Relaxed point defects in Nb5Ru3 (Im-3m)

Each is one defect in a periodic cell, named by the atoms that it adds and removes. Nearby atoms may have rearranged, and its site needn't be the most stable one. Unless it was free, the lattice is the bulk crystal's, which may come from another functional.

One interstitial O atom (Nb40ORu24), relaxed in r2SCAN with the lattice free:
65
Lattice="6.3686 6.3686 -6.4351 6.3686 6.3686 6.4351 6.3686 -6.3686 6.4351" pbc="T T T"
Nb 7.949 4.753 -4.796
Ru 6.361 3.175 -3.207
Nb 9.555 3.174 -3.207
Ru 9.555 6.376 -3.133
Nb 4.769 4.769 -1.619
Nb 7.956 4.777 -1.614
Ru 9.555 6.376 -0.095
Nb 6.372 0.007 0.023
Ru 9.555 0.007 -0.001
Nb 12.738 0.007 0.023
Ru 6.354 3.182 -0.021
Ru 9.555 3.18 -0.014
Ru 3.186 0.007 0.456
Nb 4.791 -1.616 1.639
Nb 7.964 -1.584 1.604
Nb 11.146 -1.584 1.604
Nb 4.791 1.63 1.639
Nb 7.964 1.598 1.604
Nb 11.146 1.598 1.604
Nb 14.318 1.63 1.639
Nb 7.932 4.77 1.569
Nb 11.178 4.77 1.569
Nb 11.178 7.981 1.569
Ru 9.555 6.376 2.752
Ru 6.38 -3.194 3.228
Ru 6.382 0.007 3.222
Ru 9.555 0.007 3.209
Ru 12.728 0.007 3.221
Ru 6.38 3.208 3.228
Nb 9.555 3.19 3.185
Ru 12.73 3.208 3.228
Nb 15.923 3.209 3.228
Ru 12.789 6.376 3.213
Nb 4.785 -1.592 4.821
Nb 7.972 -1.6 4.816
Nb 4.785 1.606 4.821
Nb 7.972 1.614 4.816
Nb 11.137 1.614 4.816
Nb 14.325 1.606 4.821
Nb 4.793 4.793 4.827
Nb 8.012 4.833 4.821
Nb 11.097 4.833 4.821
Nb 14.316 4.793 4.827
O 9.555 6.376 4.821
Nb 8.012 7.918 4.821
Nb 11.097 7.918 4.821
Nb 14.316 7.958 4.827
Ru 6.387 -3.186 6.414
Ru 9.555 -3.127 6.43
Nb 6.388 0.007 6.414
Ru 9.555 0.007 6.431
Nb 12.722 0.007 6.414
Ru 9.555 3.142 6.43
Ru 6.387 3.201 6.414
Ru 12.722 3.201 6.414
Ru 15.923 3.203 6.421
Nb 7.97 -1.577 8.039
Nb 11.139 -1.577 8.039
Nb 7.97 1.592 8.039
Nb 11.139 1.592 8.039
Nb 14.3 1.612 8.004
Ru 9.555 0.007 9.647
Ru 12.689 0.007 9.648
Nb 15.923 3.193 9.62
Nb 11.162 1.59 11.262
